Relaxed structures: InP/In0.3125Ga0.6875As0.9375P0.0625 on In0.375Ga0.625As(001)

Each layer is strained to the substrate's lattice, and an alloy is one quasirandom cell.

Bulk In0.3125Ga0.6875As0.9375P0.0625, strained in its (001) plane (15 As, 11 Ga, 5 In and 1 P atoms), relaxed in r2SCAN+rVV10:
32
Lattice="8.2222 0 0 0 8.2222 0 0 0 11.4805" pbc="T T T"
In 4.119 0.043 0.717
In 8.213 0.026 0.728
In 4.118 4.076 0.719
Ga 8.219 4.075 0.73
As 1.969 4.007 2.186
As 2.062 0.098 2.276
As 6.249 4.12 2.253
As 6.158 8.209 2.342
Ga 2.043 2.073 3.664
Ga 6.178 2.07 3.663
In 2.086 6.143 3.695
Ga 6.139 6.149 3.719
As 0.012 2.059 5.048
As 4.098 2.074 5.031
P 4.203 6.155 5.132
As 8.136 6.167 5.148
Ga 4.116 4.13 6.422
Ga 4.115 8.21 6.424
Ga -0.001 0.032 6.455
Ga 0 4.084 6.453
As 6.174 0.094 7.799
As 6.163 4.02 7.776
As 2.06 4.12 7.826
As 2.046 8.213 7.85
Ga 2.045 2.072 9.23
Ga 6.175 2.073 9.229
Ga 2.034 6.149 9.253
In 6.189 6.153 9.262
As 4.123 2.06 10.56
As 8.206 2.142 10.651
As 4.011 6.17 10.675
As 0.096 6.069 10.77

A superlattice of the two layers (22 As, 15 Ga, 33 In and 26 P atoms), relaxed in r2SCAN:
96
Lattice="8.2222 0 0 0 8.2222 0 0 0 35.1121" pbc="T T T"
In 4.142 8.201 0.702
In 8.204 0.017 0.798
In 4.143 4.133 0.753
In 8.203 4.093 0.808
P 2.076 4.119 2.233
P 2.086 8.216 2.213
P 6.146 0.012 2.266
P 6.156 4.102 2.289
In 2.074 2.052 3.713
In 2.063 6.173 3.727
In 6.164 6.174 3.748
In 6.153 2.052 3.767
P 0.016 2.056 5.21
P 4.098 2.057 5.239
P 0.008 6.171 5.219
P 4.107 6.17 5.229
In 0.005 0.005 6.705
In 4.107 0 6.715
In 0.005 4.111 6.706
In 4.107 4.116 6.716
P 2.054 0.004 8.196
P 6.168 0.005 8.189
P 2.055 4.114 8.203
P 6.167 4.113 8.196
In 2.059 2.054 9.685
In 6.161 2.055 9.684
In 2.058 6.175 9.681
In 6.161 6.175 9.68
P 4.108 2.044 11.182
P -0.001 2.053 11.161
P 0 6.175 11.154
P 4.107 6.184 11.177
In 0.002 0 12.647
In 0.003 4.118 12.628
In 4.102 4.116 12.644
In 4.102 0.001 12.699
P 2.044 4.114 14.128
P 6.171 4.123 14.102
P 2.024 0.001 14.178
P 6.19 8.215 14.155
In 2.016 2.081 15.644
In 6.195 2.082 15.591
In 2.023 6.145 15.644
In 6.19 6.144 15.627
P 4.13 2.06 17.038
P 4.114 6.166 17.073
P 8.187 2.16 17.169
P 8.208 6.059 17.182
In 4.143 0.018 18.521
In 4.138 4.097 18.53
In 8.186 0.001 18.551
Ga 8.187 4.105 18.557
As 1.968 4.033 19.972
As 2.065 0.077 20.056
As 6.241 4.122 20.092
As 6.152 8.205 20.175
Ga 2.043 2.073 21.426
Ga 6.175 2.068 21.479
In 2.087 6.145 21.503
Ga 6.135 6.148 21.54
As 0.023 2.056 22.836
As 4.086 2.071 22.82
P 4.198 6.155 22.939
As 8.138 6.165 22.952
Ga 0.004 0.032 24.246
Ga 0.004 4.078 24.245
Ga 4.111 4.124 24.213
Ga 4.111 8.211 24.216
As 6.173 0.092 25.58
As 6.162 4.015 25.557
As 2.062 4.117 25.615
As 2.047 8.21 25.638
Ga 2.048 2.067 27.007
Ga 6.174 2.069 27.006
Ga 2.036 6.146 27.033
In 6.188 6.151 27.041
As 4.122 2.056 28.333
As 8.209 2.138 28.416
As 0.099 6.069 28.542
As 4.011 6.169 28.455
In 0 0.028 29.974
In 4.115 0.043 29.972
Ga 0.004 4.068 29.965
In 4.115 4.069 29.968
As 1.965 3.998 31.432
As 2.06 0.103 31.534
As 6.259 4.112 31.476
As 6.166 8.208 31.574
Ga 2.038 2.076 32.93
Ga 6.189 2.07 32.888
In 2.085 6.136 32.932
Ga 6.151 6.14 32.931
As 4.124 2.083 34.248
As 8.214 2.06 34.295
P 4.223 6.141 34.317
As 8.128 6.161 34.364
